Relaxed structures from a DFT study of Co on W's site at the 1/2⟨111⟩ screw dislocation in W (Im-3m)

They can include metastable forms and reference structures, such as a clean host or a free molecule. Learned potentials proposed many of the starting structures, and made any amorphous part.

The defect in the dipole's cell (CoW692), relaxed in PBEsol with the first 510 atoms held:
693
Lattice="27.0911 -24.573 1.3645 27.0911 24.573 -1.3645 0 0 8.1959" pbc="T T T"
W 27.739 21.22 -1.048
W 14.846 12.286 -0.56
W 38.057 12.286 -0.622
W 18.725 10.058 -0.394
W 18.725 14.513 -0.394
W 34.188 14.516 -0.444
W 18.73 5.598 -0.292
W 22.596 7.825 -0.271
W 30.321 7.82 -0.297
W 26.46 10.053 -0.285
W 22.595 12.285 -0.315
W 30.324 12.285 -0.341
W 26.46 14.517 -0.285
W 22.596 16.746 -0.27
W 30.321 16.75 -0.297
W 26.457 5.587 -0.202
W 26.457 18.983 -0.201
W 30.312 21.222 -0.164
W 18.73 1.13 -0.056
W 9.648 3.382 -0.082
W 22.593 3.359 -0.137
W 26.447 1.117 -0.048
W 26.448 23.455 -0.047
W 9.663 7.834 0.073
W 18.719 -3.354 0.215
W 14.889 -1.138 0.218
W 13.558 5.616 0.33
W 13.552 10.061 0.293
W 4.501 -1.111 0.377
W 50.966 -1.122 0.412
W 36.767 14.515 0.355
W 14.84 -5.6 0.491
W 8.349 1.134 0.536
W 17.436 7.83 0.506
W 17.432 12.285 0.46
W 32.9 12.285 0.502
W 32.897 16.749 0.546
W 38.052 -10.062 0.614
W 4.494 3.365 0.618
W 21.306 10.056 0.584
W 29.036 10.053 0.603
W 25.172 12.285 0.616
W 21.306 14.514 0.584
W 29.035 14.518 0.603
W 13.577 1.143 0.677
W 17.444 3.369 0.681
W 21.307 5.595 0.679
W 29.031 5.586 0.688
W 25.172 7.822 0.658
W 25.172 16.748 0.659
W 21.307 18.976 0.68
W 29.031 18.985 0.689
W 10.966 -7.831 0.756
W 10.956 -3.378 0.835
W 25.167 3.355 0.781
W 25.166 21.217 0.783
W 21.302 1.125 0.865
W 8.365 5.604 0.854
W 7.092 -5.594 1.009
W 29.011 -3.359 1.044
W 17.446 -1.116 1.026
W 25.157 -1.118 0.955
W 25.147 -18.984 1.107
W 25.147 -5.588 1.108
W 21.292 -3.351 1.072
W 12.257 3.415 1.137
W 12.257 7.837 1.137
W 32.874 -18.973 1.198
W 21.283 -16.751 1.203
W 29.008 -16.746 1.177
W 25.144 -14.517 1.191
W 21.28 -12.286 1.248
W 29.009 -12.286 1.222
W 25.144 -10.054 1.192
W 21.283 -7.821 1.204
W 29.009 -7.825 1.177
W 49.684 -3.36 1.23
W 7.067 -1.116 1.246
W 32.879 -14.514 1.3
W 32.879 -10.059 1.301
W 17.422 -5.593 1.263
W 16.141 10.059 1.327
W 35.477 12.286 1.317
W 16.141 14.512 1.328
W 17.416 -10.056 1.35
W 13.556 -3.378 1.437
W 3.211 1.126 1.408
W 16.149 5.603 1.419
W 35.476 16.746 1.351
W 13.547 -12.287 1.528
W 36.758 -12.287 1.467
W 13.547 -7.831 1.515
W 20.017 7.828 1.501
W 23.884 10.054 1.53
W 31.611 10.053 1.461
W 20.015 12.285 1.454
W 27.748 12.285 1.518
W 23.884 14.516 1.531
W 31.611 14.518 1.461
W 20.017 16.743 1.502
W 10.935 1.141 1.594
W 7.069 3.37 1.591
W 23.882 5.591 1.617
W 27.747 7.82 1.56
W 27.747 16.75 1.561
W 23.882 18.98 1.618
W 31.605 18.983 1.552
W 40.643 -10.062 1.658
W 16.163 1.133 1.737
W 20.019 3.365 1.655
W 27.739 3.351 1.683
W 27.739 21.22 1.684
W 9.673 -5.6 1.781
W 23.876 1.121 1.778
W 27.728 -23.452 1.859
W 20.012 -1.111 1.896
W 27.729 -1.121 1.861
W 10.956 5.617 1.943
W 23.865 -21.221 1.955
W 27.721 -18.98 2.021
W 27.722 -5.591 2.021
W 23.865 -3.352 1.955
W 23.857 -16.751 2.078
W 31.587 -16.744 2.137
W 27.72 -14.516 2.108
W 23.856 -12.286 2.12
W 27.72 -10.055 2.108
W 23.857 -7.821 2.079
W 31.587 -7.828 2.138
W 19.999 -5.588 2.088
W 5.793 -3.355 2.058
W 16.145 -3.365 2.138
W 9.624 -1.138 2.056
W 38.057 12.286 2.11
W 19.993 -14.518 2.177
W 31.589 -12.286 2.185
W 19.993 -10.054 2.177
W 1.929 -1.114 2.218
W 14.85 7.834 2.201
W 14.846 12.286 2.172
W 35.463 -14.513 2.311
W 16.127 -12.286 2.321
W 35.463 -10.06 2.311
W 16.128 -7.826 2.288
W 5.783 1.13 2.329
W 52.247 1.117 2.321
W 18.725 10.058 2.338
W 18.725 14.513 2.338
W 34.188 14.516 2.288
W 14.865 3.382 2.354
W 18.73 5.598 2.44
W 30.321 7.82 2.435
W 26.46 10.053 2.447
W 22.595 12.285 2.417
W 30.324 12.285 2.391
W 26.46 14.517 2.447
W 30.321 16.75 2.435
W 39.348 -12.287 2.501
W 12.256 -10.059 2.502
W 12.257 -5.603 2.502
W 12.258 -1.144 2.499
W 26.457 5.587 2.53
W 22.596 7.825 2.461
W 22.596 16.746 2.462
W 26.457 18.983 2.531
W 9.648 3.382 2.65
W 22.593 3.359 2.595
W 30.312 21.222 2.568
W 18.73 1.13 2.676
W 26.447 1.117 2.684
W 26.448 23.455 2.685
W 22.584 -1.114 2.787
W 9.663 7.834 2.805
W 26.437 -21.217 2.856
W 8.368 -3.366 2.867
W 18.719 -3.354 2.947
W 26.438 -3.355 2.857
W 22.573 -18.986 2.95
W 30.297 -18.976 2.959
W 26.432 -16.749 2.979
W 22.568 -14.518 3.035
W 26.432 -12.285 3.023
W 22.568 -10.053 3.035
W 26.432 -7.823 2.98
W 22.573 -5.587 2.95
W 30.297 -5.596 2.959
W 14.889 -1.138 2.95
W 13.552 10.061 3.025
W 34.168 -16.743 3.132
W 30.298 -14.515 3.054
W 18.704 -12.286 3.137
W 30.298 -10.057 3.055
W 18.707 -7.823 3.093
W 4.501 -1.111 3.109
W 50.966 -1.122 3.144
W 13.558 5.616 3.062
W 36.767 14.515 3.087
W 34.172 -12.286 3.178
W 14.84 -5.6 3.223
W 17.436 7.83 3.238
W 17.432 12.285 3.192
W 32.9 12.285 3.234
W 38.052 -14.512 3.345
W 14.837 -10.058 3.283
W 38.052 -10.062 3.346
W 8.349 1.134 3.268
W 21.306 10.056 3.316
W 29.036 10.053 3.335
W 25.172 12.285 3.348
W 21.306 14.514 3.316
W 29.035 14.518 3.335
W 32.897 16.749 3.278
W 13.577 1.143 3.409
W 4.494 3.365 3.35
W 17.444 3.369 3.413
W 21.307 5.595 3.411
W 29.031 5.586 3.42
W 25.172 7.822 3.39
W 25.172 16.748 3.391
W 21.307 18.976 3.412
W 29.031 18.985 3.421
W 10.966 -7.831 3.488
W 25.167 3.355 3.513
W 25.166 21.217 3.515
W 10.956 -3.378 3.567
W 21.302 1.125 3.597
W 8.365 5.604 3.586
W 7.092 -5.594 3.741
W 25.157 -1.118 3.687
W 29.011 -21.213 3.774
W 25.147 -18.984 3.839
W 25.147 -5.588 3.84
W 21.292 -3.351 3.804
W 29.011 -3.359 3.776
W 17.446 -1.116 3.758
W 32.874 -18.973 3.93
W 21.283 -16.751 3.935
W 29.008 -16.746 3.909
W 25.144 -14.517 3.923
W 25.144 -10.054 3.924
W 21.283 -7.821 3.936
W 29.009 -7.825 3.909
W 12.257 3.415 3.869
W 12.257 7.837 3.869
W 32.879 -14.514 4.032
W 21.28 -12.286 3.98
W 29.009 -12.286 3.954
W 32.879 -10.059 4.033
W 17.422 -5.593 3.995
W 49.684 -3.36 3.962
W 7.067 -1.116 3.978
W 35.477 12.286 4.049
W 17.416 -10.056 4.082
W 3.211 1.126 4.14
W 16.141 10.059 4.059
W 16.141 14.512 4.06
W 35.476 16.746 4.083
W 36.758 -12.287 4.199
W 13.547 -7.831 4.247
W 13.556 -3.378 4.169
W 16.149 5.603 4.151
W 20.017 7.828 4.233
W 31.611 10.053 4.193
W 20.015 12.285 4.186
W 31.611 14.518 4.193
W 20.017 16.743 4.234
W 13.547 -12.287 4.26
W 10.935 1.141 4.326
W 7.069 3.37 4.323
W 23.882 5.591 4.349
W 27.747 7.82 4.292
W 23.884 10.054 4.262
W 27.748 12.285 4.25
W 23.884 14.516 4.263
W 27.747 16.75 4.293
W 31.605 18.983 4.283
W 40.643 -10.062 4.39
W 20.019 3.365 4.387
W 27.739 3.351 4.415
W 23.882 18.98 4.35
W 27.739 21.22 4.416
W 9.673 -5.6 4.513
W 16.163 1.133 4.469
W 23.876 1.121 4.51
W 27.728 -23.452 4.591
W 20.012 -1.111 4.628
W 27.729 -1.121 4.593
W 23.865 -21.221 4.687
W 23.865 -3.352 4.687
W 10.956 5.617 4.675
W 27.721 -18.98 4.753
W 23.857 -16.751 4.81
W 27.72 -14.516 4.84
W 27.72 -10.055 4.84
W 23.857 -7.821 4.811
W 19.999 -5.588 4.82
W 27.722 -5.591 4.753
W 5.793 -3.355 4.79
W 9.624 -1.138 4.788
W 38.057 12.286 4.842
W 31.587 -16.744 4.869
W 19.993 -14.518 4.909
W 23.856 -12.286 4.852
W 31.589 -12.286 4.917
W 19.993 -10.054 4.909
W 31.587 -7.828 4.87
W 16.145 -3.365 4.87
W 14.85 7.834 4.933
W 14.846 12.286 4.904
W 35.463 -14.513 5.043
W 35.463 -10.06 5.043
W 16.128 -7.827 5.02
W 1.929 -1.114 4.95
W 34.188 14.516 5.02
W 16.127 -12.286 5.053
W 5.783 1.13 5.061
W 52.247 1.117 5.053
W 14.865 3.382 5.086
W 18.725 10.058 5.07
W 22.595 12.285 5.149
W 30.324 12.285 5.123
W 18.725 14.513 5.07
W 39.348 -12.287 5.233
W 12.256 -10.059 5.234
W 12.257 -5.603 5.234
W 12.258 -1.144 5.231
W 18.73 5.598 5.172
W 22.596 7.825 5.193
W 30.321 7.82 5.167
W 26.46 10.053 5.179
W 26.46 14.517 5.179
W 22.596 16.746 5.194
W 30.321 16.75 5.167
W 22.593 3.359 5.327
W 26.457 5.587 5.262
W 26.457 18.983 5.263
W 30.312 21.222 5.3
W 18.73 1.13 5.408
W 26.447 1.117 5.416
W 9.648 3.382 5.382
W 26.448 23.455 5.417
W 22.584 -1.114 5.519
W 9.663 7.834 5.537
W 26.437 -21.217 5.588
W 8.368 -3.366 5.599
W 26.438 -3.355 5.589
W 22.573 -18.986 5.682
W 30.297 -18.976 5.691
W 26.432 -16.749 5.711
W 26.432 -7.823 5.712
W 22.573 -5.587 5.682
W 30.297 -5.596 5.691
W 18.719 -3.354 5.679
W 14.889 -1.138 5.682
W 22.568 -14.518 5.767
W 30.298 -14.515 5.786
W 26.432 -12.285 5.755
W 22.568 -10.053 5.767
W 30.298 -10.057 5.786
W 18.707 -7.823 5.825
W 4.501 -1.111 5.841
W 13.558 5.616 5.794
W 13.552 10.061 5.757
W 36.767 14.515 5.819
W 34.168 -16.743 5.864
W 18.704 -12.286 5.869
W 34.172 -12.286 5.91
W 50.966 -1.122 5.876
W 17.432 12.285 5.924
W 14.837 -10.058 6.015
W 14.84 -5.6 5.955
W 8.349 1.134 6
W 17.436 7.83 5.97
W 21.306 10.056 6.048
W 32.9 12.285 5.966
W 21.306 14.514 6.048
W 32.897 16.749 6.01
W 38.052 -14.512 6.077
W 38.052 -10.062 6.078
W 13.577 1.143 6.141
W 4.494 3.365 6.082
W 17.444 3.369 6.145
W 21.307 5.595 6.143
W 25.172 7.822 6.122
W 29.036 10.053 6.067
W 25.172 12.285 6.08
W 29.035 14.518 6.067
W 25.172 16.748 6.123
W 21.307 18.976 6.144
W 10.966 -7.831 6.22
W 25.167 3.355 6.245
W 29.031 5.586 6.152
W 29.031 18.985 6.153
W 25.166 21.217 6.247
W 10.956 -3.378 6.299
W 21.302 1.125 6.329
W 8.365 5.604 6.318
W 25.157 -1.118 6.419
W 29.011 -21.213 6.506
W 7.092 -5.594 6.473
W 21.292 -3.351 6.536
W 29.011 -3.359 6.508
W 17.446 -1.116 6.49
W 25.147 -18.984 6.571
W 29.008 -16.746 6.641
W 29.009 -7.825 6.641
W 25.147 -5.588 6.572
W 12.257 3.415 6.601
W 12.257 7.837 6.601
W 32.874 -18.973 6.662
W 21.283 -16.751 6.667
W 25.144 -14.517 6.655
W 21.28 -12.286 6.712
W 29.009 -12.286 6.686
W 25.144 -10.054 6.655
W 21.283 -7.821 6.668
W 17.422 -5.593 6.727
W 49.684 -3.36 6.693
W 7.067 -1.116 6.71
W 32.879 -14.514 6.764
W 17.416 -10.056 6.814
W 32.879 -10.059 6.765
W 16.141 10.059 6.791
W 35.477 12.286 6.781
W 16.141 14.512 6.792
W 35.476 16.746 6.815
W 36.758 -12.287 6.931
W 13.556 -3.378 6.901
W 3.211 1.126 6.872
W 16.149 5.603 6.883
W 31.611 10.053 6.925
W 20.015 12.285 6.918
W 31.611 14.518 6.926
W 13.547 -12.287 6.992
W 13.547 -7.831 6.979
W 20.017 7.828 6.965
W 27.747 7.82 7.024
W 23.884 10.054 6.994
W 27.748 12.285 6.982
W 23.884 14.516 6.995
W 20.017 16.743 6.966
W 27.747 16.75 7.025
W 31.605 18.983 7.016
W 40.643 -10.062 7.122
W 10.935 1.141 7.058
W 7.069 3.37 7.055
W 20.019 3.365 7.119
W 27.739 3.351 7.147
W 23.882 5.591 7.081
W 23.882 18.98 7.082
W 9.673 -5.6 7.245
W 16.163 1.133 7.201
W 23.876 1.121 7.242
W 27.728 -23.452 7.323
W 27.729 -1.121 7.325
W 23.865 -21.221 7.419
W 23.865 -3.352 7.419
W 20.012 -1.111 7.36
W 10.956 5.617 7.407
W 27.721 -18.98 7.485
W 23.857 -16.751 7.542
W 23.857 -7.821 7.543
W 27.722 -5.591 7.485
W 5.793 -3.355 7.522
W 9.624 -1.138 7.52
W 31.587 -16.744 7.601
W 19.993 -14.518 7.641
W 27.72 -14.516 7.572
W 23.856 -12.286 7.584
W 31.589 -12.286 7.649
W 19.993 -10.054 7.641
W 27.72 -10.055 7.572
W 31.587 -7.828 7.602
W 19.999 -5.588 7.552
W 16.145 -3.365 7.602
W 1.929 -1.114 7.682
W 14.85 7.834 7.665
W 35.463 -14.513 7.775
W 16.127 -12.286 7.785
W 35.463 -10.06 7.775
W 16.128 -7.827 7.752
W 5.783 1.13 7.793
W 52.247 1.117 7.785
W 14.865 3.382 7.819
W 39.348 -12.287 7.966
W 12.256 -10.059 7.966
W 12.257 -5.603 7.966
W 12.258 -1.144 7.963
W 26.437 -21.217 8.32
W 8.368 -3.366 8.331
W 26.438 -3.355 8.321
W 22.584 -1.114 8.251
W 22.573 -18.986 8.414
W 30.297 -18.976 8.423
W 26.432 -16.749 8.443
W 26.432 -7.823 8.444
W 22.573 -5.587 8.414
W 30.297 -5.596 8.423
W 22.568 -14.518 8.499
W 30.298 -14.515 8.518
W 26.432 -12.285 8.487
W 22.568 -10.053 8.499
W 30.298 -10.057 8.519
W 34.168 -16.743 8.596
W 18.704 -12.286 8.601
W 34.172 -12.286 8.642
W 18.707 -7.823 8.557
W 14.837 -10.058 8.748
W 38.052 -14.512 8.809
W 29.011 -21.213 9.238
W 34.189 10.054 -0.436
W 30.312 3.349 -0.154
W 44.506 5.583 -0.118
W 40.621 3.325 0.086
W 34.17 -3.363 0.246
W 40.634 7.818 0.163
W 47.109 -3.366 0.274
W 38.073 -1.074 0.307
W 43.246 -1.134 0.3
W 36.769 10.054 0.366
W 47.101 1.107 0.503
W 36.757 5.594 0.463
W 38.048 -5.601 0.581
W 32.897 7.821 0.558
W 32.883 3.349 0.721
W 43.229 3.344 0.72
W 47.086 5.586 0.713
W 41.938 -7.831 0.829
W 36.731 1.141 0.783
W 29.022 1.112 0.86
W 43.215 7.818 0.921
W 41.95 -3.373 0.957
W 32.881 -1.129 0.987
W 45.819 -5.601 1.061
W 39.348 10.054 1.146
W 32.879 -5.596 1.207
W 39.337 5.587 1.179
W 36.759 -3.348 1.303
W 45.816 -1.133 1.268
W 17.413 -14.521 1.35
W 36.757 -7.829 1.441
W 41.882 1.118 1.399
W 49.673 1.113 1.412
W 35.476 7.824 1.374
Co 39.167 1.255 1.485
W 45.803 3.346 1.55
W 35.45 3.359 1.557
W 31.604 5.586 1.565
W 40.645 -5.604 1.685
W 31.592 1.109 1.763
W 44.524 -7.83 1.864
W 35.451 -1.122 1.943
W 40.613 -1.077 1.934
W 41.915 5.57 1.853
W 41.926 10.052 1.922
W 31.589 -3.364 1.993
W 44.531 -3.367 2.013
W 38.057 7.821 2.148
W 35.462 -5.595 2.229
W 48.394 -1.128 2.215
W 44.522 1.104 2.32
W 38.012 3.363 2.307
W 34.189 10.053 2.296
W 48.379 3.349 2.425
W 34.179 5.589 2.406
W 39.347 -7.832 2.5
W 39.355 -3.382 2.499
W 30.311 3.349 2.578
W 44.505 5.586 2.61
W 34.159 1.113 2.657
W 43.236 -5.602 2.765
W 30.305 -1.127 2.784
W 40.61 3.325 2.811
W 40.636 7.819 2.893
W 34.169 -3.362 2.975
W 47.108 -3.366 3.004
W 38.038 -1.112 3.025
W 43.235 -1.133 3.008
W 18.703 -16.754 3.088
W 34.171 -7.827 3.137
W 36.768 10.055 3.098
W 47.099 1.107 3.231
W 36.756 5.596 3.2
W 38.05 -5.601 3.309
W 32.897 7.822 3.291
W 47.087 5.587 3.444
W 36.714 1.134 3.504
W 32.883 3.349 3.455
W 43.232 3.354 3.452
W 41.938 -7.832 3.56
W 29.021 1.112 3.592
W 41.948 -3.371 3.677
W 32.879 -1.13 3.721
W 43.213 7.815 3.652
W 45.82 -5.601 3.792
W 32.878 -5.596 3.939
W 39.344 5.581 3.908
W 39.348 10.054 3.877
W 36.747 -3.37 4.037
W 45.823 -1.135 3.998
W 17.414 -14.52 4.082
W 39.321 1.144 4.101
W 49.673 1.113 4.144
W 35.478 7.821 4.106
W 36.757 -7.829 4.172
W 42.002 1.112 4.162
W 45.808 3.35 4.28
W 35.452 3.359 4.291
W 31.605 5.587 4.297
W 40.648 -5.61 4.418
W 31.594 1.109 4.496
W 44.525 -7.831 4.596
W 41.922 5.58 4.583
W 31.589 -3.364 4.725
W 44.533 -3.37 4.742
W 35.454 -1.132 4.679
W 40.674 -1.144 4.655
W 41.926 10.052 4.654
W 48.392 -1.128 4.947
W 38.059 7.822 4.882
W 35.463 -5.595 4.962
W 38.039 3.352 5.04
W 34.189 10.054 5.028
W 44.549 1.103 5.051
W 34.18 5.59 5.139
W 39.346 -7.833 5.232
W 39.352 -3.397 5.229
W 48.381 3.349 5.156
W 30.312 3.349 5.311
W 44.51 5.587 5.344
W 34.17 1.11 5.39
W 43.237 -5.604 5.496
W 30.305 -1.127 5.517
W 40.647 3.342 5.558
W 40.636 7.819 5.624
W 34.17 -3.364 5.712
W 47.11 -3.367 5.737
W 43.272 -1.152 5.747
W 38.049 -1.132 5.749
W 18.703 -16.753 5.82
W 36.769 10.053 5.83
W 34.171 -7.826 5.869
W 36.764 5.585 5.93
W 38.049 -5.606 6.042
W 47.103 1.108 5.966
W 32.898 7.821 6.022
W 36.74 1.125 6.246
W 32.885 3.349 6.186
W 43.242 3.354 6.186
W 47.088 5.587 6.176
W 41.939 -7.833 6.293
W 29.021 1.112 6.324
W 41.958 -3.388 6.416
W 43.214 7.817 6.385
W 45.819 -5.601 6.525
W 32.881 -1.131 6.452
W 39.348 5.582 6.643
W 39.348 10.054 6.61
W 32.879 -5.596 6.671
W 45.822 -1.134 6.735
W 17.413 -14.521 6.814
W 36.755 -3.361 6.775
W 35.477 7.823 6.837
W 36.756 -7.83 6.905
W 42.006 1.097 6.884
W 49.674 1.113 6.876
W 39.327 1.093 6.998
W 45.811 3.347 7.014
W 35.455 3.358 7.021
W 31.604 5.586 7.029
W 40.645 -5.609 7.151
W 31.596 1.108 7.228
W 44.525 -7.831 7.328
W 41.927 5.589 7.319
W 40.698 -1.194 7.369
W 35.466 -1.127 7.415
W 41.927 10.053 7.385
W 31.59 -3.364 7.458
W 44.535 -3.373 7.479
W 38.058 7.821 7.611
W 35.464 -5.592 7.694
W 48.393 -1.128 7.68
W 44.533 1.106 7.792
W 38.028 3.358 7.786
W 48.381 3.349 7.89
W 34.18 5.589 7.869
W 39.346 -7.833 7.964
W 39.344 -3.391 7.962
W 34.165 1.112 8.117
W 43.236 -5.601 8.231
W 30.304 -1.127 8.248
W 18.704 -16.754 8.552
W 34.17 -7.828 8.601
